Relaxed structures from a DFT study of O at the Σ11 (113)[1-10] symmetric tilt grain boundary in fcc Cu

They can include metastable forms and reference structures, such as a clean host or a free molecule. Learned potentials proposed many of the starting structures, and made any amorphous part.

A slab (Cu176O), relaxed in r2SCAN with the first 24 atoms held:
177
Lattice="5.0567 -8.3857 0 5.0567 8.3857 0 0 0 35.59" pbc="T T F"
Cu 3.157 -3.975 16.061
Cu 5.686 -3.975 16.061
Cu 1.893 0.218 16.061
Cu 4.422 0.218 16.061
Cu 6.95 0.218 16.061
Cu 9.479 0.218 16.061
Cu 3.157 4.411 16.061
Cu 5.686 4.411 16.061
Cu 5.686 -6.247 17.254
Cu 1.893 -2.054 17.254
Cu 4.422 -2.054 17.254
Cu 6.95 -2.054 17.254
Cu 3.158 2.139 17.254
Cu 5.686 2.139 17.254
Cu 8.214 2.139 17.254
Cu 4.422 6.332 17.254
Cu 3.157 -3.977 18.452
Cu 5.686 -3.977 18.452
Cu 1.893 0.216 18.452
Cu 4.422 0.216 18.452
Cu 6.95 0.216 18.452
Cu 9.479 0.216 18.452
Cu 3.157 4.409 18.452
Cu 5.686 4.409 18.452
Cu 4.448 -4.369 6.507
Cu 6.977 -4.369 6.506
Cu 0.656 -0.176 6.507
Cu 3.184 -0.176 6.507
Cu 5.713 -0.176 6.506
Cu 8.241 -0.176 6.507
Cu 4.448 4.017 6.506
Cu 6.977 4.017 6.507
Cu 4.449 -6.656 7.431
Cu 3.184 -2.463 7.431
Cu 5.713 -2.463 7.43
Cu 8.241 -2.463 7.431
Cu 1.92 1.73 7.43
Cu 4.448 1.73 7.431
Cu 6.977 1.73 7.431
Cu 5.713 5.923 7.431
Cu 3.182 -4.775 8.559
Cu 5.711 -4.775 8.559
Cu 1.918 -0.582 8.559
Cu 4.447 -0.582 8.559
Cu 6.975 -0.582 8.559
Cu 9.503 -0.582 8.559
Cu 3.182 3.611 8.559
Cu 5.71 3.611 8.559
Cu 5.708 -7.043 9.623
Cu 4.444 -2.85 9.624
Cu 6.972 -2.85 9.623
Cu 1.915 -2.85 9.624
Cu 3.179 1.343 9.624
Cu 5.707 1.343 9.624
Cu 8.236 1.343 9.623
Cu 4.443 5.536 9.623
Cu 4.44 -5.133 10.709
Cu 6.969 -5.133 10.709
Cu 0.647 -0.941 10.709
Cu 3.175 -0.941 10.709
Cu 5.704 -0.941 10.709
Cu 8.232 -0.94 10.709
Cu 4.439 3.252 10.709
Cu 6.968 3.252 10.71
Cu 3.171 -3.224 11.781
Cu 5.699 -3.224 11.782
Cu 1.906 0.969 11.782
Cu 4.434 0.969 11.782
Cu 6.963 0.969 11.781
Cu 9.491 0.969 11.781
Cu 3.17 5.162 11.782
Cu 5.699 5.162 11.781
Cu 5.695 -5.514 12.87
Cu 1.902 -1.322 12.87
Cu 4.431 -1.322 12.87
Cu 6.959 -1.322 12.871
Cu 3.166 2.871 12.871
Cu 5.695 2.871 12.87
Cu 8.223 2.871 12.871
Cu 4.431 7.064 12.871
Cu 4.427 -3.604 13.928
Cu 6.955 -3.604 13.928
Cu 0.634 0.589 13.928
Cu 3.163 0.589 13.928
Cu 5.691 0.589 13.928
Cu 8.22 0.589 13.928
Cu 4.427 4.782 13.928
Cu 6.955 4.782 13.928
Cu 4.425 -5.892 15.046
Cu 3.161 -1.7 15.046
Cu 5.689 -1.7 15.047
Cu 8.218 -1.7 15.046
Cu 1.897 2.493 15.046
Cu 4.425 2.493 15.045
Cu 6.953 2.494 15.046
Cu 5.69 6.686 15.046
Cu 4.425 -5.894 19.462
Cu 3.161 -1.702 19.461
Cu 5.69 -1.702 19.461
Cu 8.218 -1.701 19.459
Cu 1.897 2.491 19.462
Cu 4.424 2.49 19.463
Cu 6.954 2.491 19.463
Cu 5.69 6.684 19.461
Cu 4.43 -3.606 20.587
Cu 6.959 -3.606 20.585
Cu 0.636 0.589 20.587
Cu 3.165 0.586 20.588
Cu 5.694 0.589 20.588
Cu 8.222 0.588 20.586
Cu 4.429 4.78 20.586
Cu 6.957 4.78 20.587
Cu 5.699 -5.515 21.636
Cu 1.904 -1.325 21.634
Cu 4.432 -1.325 21.634
Cu 6.961 -1.324 21.632
Cu 3.168 2.869 21.64
Cu 5.694 2.871 21.636
Cu 8.225 2.87 21.64
Cu 4.433 7.061 21.632
Cu 3.173 -3.227 22.733
Cu 5.703 -3.226 22.733
Cu 1.907 0.968 22.734
Cu 4.437 0.969 22.733
Cu 6.966 0.968 22.733
Cu 9.492 0.968 22.733
Cu 3.172 5.16 22.731
Cu 5.699 5.16 22.734
Cu 4.447 -5.135 23.8
Cu 6.972 -5.131 23.808
Cu 0.646 -0.941 23.795
Cu 3.177 -0.937 23.794
Cu 5.707 -0.941 23.794
Cu 8.233 -0.942 23.793
Cu 4.438 3.255 23.808
Cu 6.961 3.252 23.801
Cu 5.712 -7.038 24.885
Cu 6.977 -2.85 24.888
Cu 1.914 -2.849 24.88
Cu 4.447 -2.849 24.88
Cu 3.18 1.348 24.889
Cu 5.704 1.347 24.885
Cu 8.237 1.342 24.885
Cu 4.441 5.535 24.888
Cu 3.184 -4.76 25.936
Cu 5.726 -4.757 25.988
Cu 1.92 -0.573 25.954
Cu 4.449 -0.573 25.953
Cu 6.974 -0.565 25.956
Cu 9.507 -0.565 25.957
Cu 3.183 3.626 25.997
Cu 5.698 3.629 25.987
Cu 4.451 -6.683 27.02
Cu 3.187 -2.488 27.021
Cu 5.718 -2.492 27.035
Cu 8.243 -2.469 27.03
Cu 1.926 1.688 27.045
Cu 4.448 1.688 27.044
Cu 6.979 1.702 27.019
Cu 5.713 5.893 27.035
Cu 4.432 -4.381 28.135
Cu 0.668 -0.199 28.146
Cu 5.708 -0.199 28.146
Cu 7.002 4.004 28.136
Cu 6.908 -4.357 28.214
Cu 3.187 -0.185 28.172
Cu 8.246 -0.169 28.161
Cu 4.525 4.028 28.21
Cu 5.665 -6.341 29.083
Cu 1.929 -2.103 29.083
Cu 4.448 -2.102 29.083
Cu 6.975 -2.041 29.109
Cu 5.77 2.046 29.082
Cu 8.246 2.112 29.084
Cu 4.458 6.344 29.109
Cu 3.189 2.023 29.156
O 3.19 3.865 29.578
